Relaxed structures from a DFT study of one H2 molecule on free-standing monolayer 1H-MoS2 with O in place of one S of the upper face

They can include metastable forms, forms that only their symmetry keeps from distorting, and reference structures, such as a clean host or a free molecule. Many lattices were held, and may come from another functional. Learned potentials proposed many of the starting structures, and made any amorphous part.

A sheet (2 H, 27 Mo, 1 O and 53 S atoms), relaxed in r2SCAN+rVV10:
83
Lattice="14.2902 8.2505 0 -14.2902 8.2505 0 0 0 17" pbc="T T F"
S -14.283 8.246 5.547
S -4.76 2.748 5.725
S -1.589 2.738 5.692
S 1.606 2.739 5.692
S -9.516 5.494 5.717
S -6.343 5.498 5.735
S -3.169 5.492 5.732
S 0.008 5.5 5.718
S 3.185 5.493 5.733
S 6.359 5.498 5.737
S -7.933 8.249 5.731
S -4.756 8.246 5.741
S -1.582 8.245 5.737
S 1.597 8.245 5.736
S 4.771 8.246 5.741
S 7.949 8.249 5.732
S -11.109 8.258 5.692
S 11.124 8.257 5.692
S -9.514 10.999 5.725
S -6.342 10.996 5.736
S -3.164 10.997 5.733
S 0.007 10.991 5.725
S 3.179 10.996 5.732
S 6.358 10.995 5.736
S -4.758 13.744 5.719
S -1.569 13.741 5.693
S 1.584 13.742 5.692
Mo -1.517 0.876 7.201
Mo -12.758 9.126 7.202
Mo 0.008 14.736 7.202
Mo -3.16 3.645 7.278
Mo 0.008 3.642 7.254
Mo 3.176 3.645 7.279
Mo -6.342 3.662 7.292
Mo -11.124 6.422 7.253
Mo -7.939 6.415 7.288
Mo -4.754 6.408 7.296
Mo -1.578 6.404 7.289
Mo 1.594 6.404 7.289
Mo 4.77 6.409 7.297
Mo 7.956 6.416 7.289
Mo -9.537 9.165 7.278
Mo -6.348 9.163 7.296
Mo -3.165 9.166 7.297
Mo 0.007 9.163 7.293
Mo 3.181 9.166 7.297
Mo 6.364 9.163 7.297
Mo 9.554 9.165 7.278
Mo -7.932 11.913 7.293
Mo -4.749 11.919 7.29
Mo -1.569 11.928 7.279
Mo 1.584 11.927 7.278
Mo 4.765 11.919 7.288
Mo -3.15 14.673 7.254
O -14.283 8.247 8.289
S -4.742 2.738 8.844
S -1.548 2.678 8.807
S 1.564 2.678 8.807
S -9.546 5.511 8.835
S -3.159 5.475 8.847
S 0.008 5.463 8.836
S 3.175 5.475 8.848
S -7.953 8.249 8.847
S 7.969 8.25 8.847
S -11.18 8.252 8.806
S 11.197 8.252 8.807
S -9.531 10.989 8.844
S -3.154 11.013 8.848
S 0.008 11.01 8.845
S 3.17 11.014 8.847
S -4.728 13.763 8.836
S -1.538 13.808 8.808
S 1.554 13.807 8.807
S -6.35 5.497 8.851
S 6.366 5.497 8.852
S -4.756 8.246 8.855
S -1.578 8.24 8.852
S 1.593 8.24 8.852
S 4.771 8.247 8.855
S -6.34 11.001 8.852
S 6.355 11.002 8.851
H 0.141 16.409 10.738
H 0.315 16.285 11.453

A sheet (2 H, 27 Mo, 1 O and 53 S atoms), relaxed in r2SCAN+rVV10:
83
Lattice="14.2902 8.2505 0 -14.2902 8.2505 0 0 0 17" pbc="T T F"
S 0.001 0.001 5.542
S -1.596 2.745 5.688
S 1.599 2.744 5.689
S -4.768 2.755 5.722
S 4.769 2.754 5.723
S -9.523 5.5 5.716
S -6.35 5.503 5.734
S -3.176 5.499 5.73
S 0.001 5.506 5.716
S 3.178 5.499 5.731
S 6.352 5.504 5.735
S 9.524 5.499 5.715
S -11.115 8.264 5.688
S -7.94 8.255 5.73
S -4.763 8.252 5.739
S -1.589 8.251 5.734
S 1.591 8.251 5.735
S 4.764 8.252 5.74
S 7.942 8.255 5.73
S 11.117 8.264 5.688
S -6.348 11.001 5.734
S -3.171 11.002 5.73
S 0.001 10.996 5.722
S 3.173 11.002 5.73
S 6.35 11 5.734
S -1.576 13.747 5.688
S 1.578 13.747 5.688
Mo -1.524 0.881 7.196
Mo 1.526 0.881 7.197
Mo 11.133 6.428 7.249
Mo 0.001 14.741 7.196
Mo 0.001 3.648 7.25
Mo -6.35 3.668 7.291
Mo -3.167 3.651 7.275
Mo 3.17 3.651 7.276
Mo 6.352 3.668 7.291
Mo -11.131 6.428 7.25
Mo -7.946 6.421 7.287
Mo -4.761 6.414 7.295
Mo -1.585 6.41 7.287
Mo 1.587 6.41 7.287
Mo 4.763 6.414 7.296
Mo 7.949 6.421 7.287
Mo -9.545 9.171 7.276
Mo -6.355 9.169 7.295
Mo -3.172 9.172 7.295
Mo 0.001 9.169 7.291
Mo 3.174 9.172 7.295
Mo 6.357 9.169 7.295
Mo 9.547 9.171 7.276
Mo -4.756 11.925 7.287
Mo -1.575 11.934 7.276
Mo 1.577 11.934 7.276
Mo 4.758 11.925 7.287
O 0.001 0.001 8.283
S -4.749 2.744 8.842
S -1.555 2.683 8.803
S 1.556 2.683 8.803
S 4.752 2.744 8.842
S -9.554 5.518 8.833
S -3.166 5.48 8.845
S 0.001 5.469 8.834
S 3.168 5.48 8.846
S 9.557 5.518 8.833
S -11.189 8.258 8.803
S -7.961 8.255 8.845
S 7.963 8.255 8.845
S 11.191 8.257 8.803
S -3.16 11.02 8.845
S 0.001 11.017 8.842
S 3.162 11.02 8.845
S -1.544 13.814 8.803
S 1.546 13.814 8.803
S -6.357 5.502 8.85
S 6.359 5.502 8.85
S -1.584 8.246 8.85
S 1.586 8.246 8.85
S -4.762 8.252 8.854
S 4.765 8.252 8.854
S -6.346 11.007 8.85
S 6.349 11.007 8.85
H -14.265 8.252 10.716
H -14.201 8.246 11.458

A sheet (2 H, 27 Mo, 1 O and 53 S atoms), relaxed in r2SCAN+rVV10:
83
Lattice="14.2902 8.2505 0 -14.2902 8.2505 0 0 0 17" pbc="T T F"
S -14.281 8.251 5.553
S -1.587 2.744 5.699
S 1.608 2.745 5.698
S -4.758 2.754 5.733
S -9.513 5.499 5.725
S -6.34 5.503 5.744
S -3.166 5.498 5.741
S 0.01 5.506 5.727
S 3.188 5.499 5.741
S 6.361 5.504 5.745
S -11.105 8.263 5.697
S -7.93 8.255 5.74
S -4.753 8.252 5.749
S -1.579 8.251 5.745
S 1.6 8.251 5.746
S 7.951 8.255 5.741
S 11.127 8.263 5.699
S -9.511 11.005 5.733
S -6.34 11.001 5.744
S -3.162 11.002 5.74
S 0.01 10.996 5.734
S 3.182 11.001 5.741
S 6.36 11 5.745
S -4.757 13.75 5.726
S -1.567 13.746 5.699
S 1.587 13.746 5.698
S 4.773 8.252 5.751
Mo -1.514 0.881 7.209
Mo -12.755 9.132 7.206
Mo 0.01 14.742 7.208
Mo 0.01 3.648 7.261
Mo -6.34 3.668 7.301
Mo -3.158 3.651 7.286
Mo 3.179 3.651 7.286
Mo -11.122 6.428 7.26
Mo -7.937 6.421 7.296
Mo -4.751 6.414 7.305
Mo -1.576 6.41 7.298
Mo 1.596 6.409 7.298
Mo 4.772 6.414 7.306
Mo 7.958 6.421 7.297
Mo -9.535 9.171 7.285
Mo -6.345 9.169 7.305
Mo -3.163 9.172 7.305
Mo 0.01 9.169 7.302
Mo 3.183 9.172 7.306
Mo 6.366 9.169 7.306
Mo 9.556 9.17 7.286
Mo -7.929 11.918 7.301
Mo -4.747 11.924 7.297
Mo -1.567 11.933 7.286
Mo 1.587 11.933 7.287
Mo 4.767 11.924 7.297
Mo -3.148 14.678 7.261
O -14.278 8.252 8.295
S -1.545 2.683 8.815
S 1.566 2.683 8.813
S -9.544 5.518 8.842
S 0.01 5.469 8.844
S -11.179 8.257 8.813
S 11.199 8.257 8.814
S -4.725 13.768 8.844
S -1.535 13.814 8.814
S 1.556 13.814 8.814
S -4.74 2.744 8.852
S -6.347 5.503 8.86
S -3.157 5.48 8.856
S 3.178 5.48 8.856
S 6.368 5.503 8.861
S -1.576 8.246 8.861
S 1.596 8.246 8.861
S -7.95 8.255 8.854
S -4.753 8.251 8.863
S 4.774 8.252 8.865
S 7.972 8.255 8.856
S -9.529 10.994 8.852
S -6.337 11.007 8.86
S -3.152 11.02 8.856
S 0.01 11.017 8.853
S 3.173 11.02 8.856
S 6.358 11.007 8.861
H 14.116 8.28 10.764
H 13.819 8.234 11.447
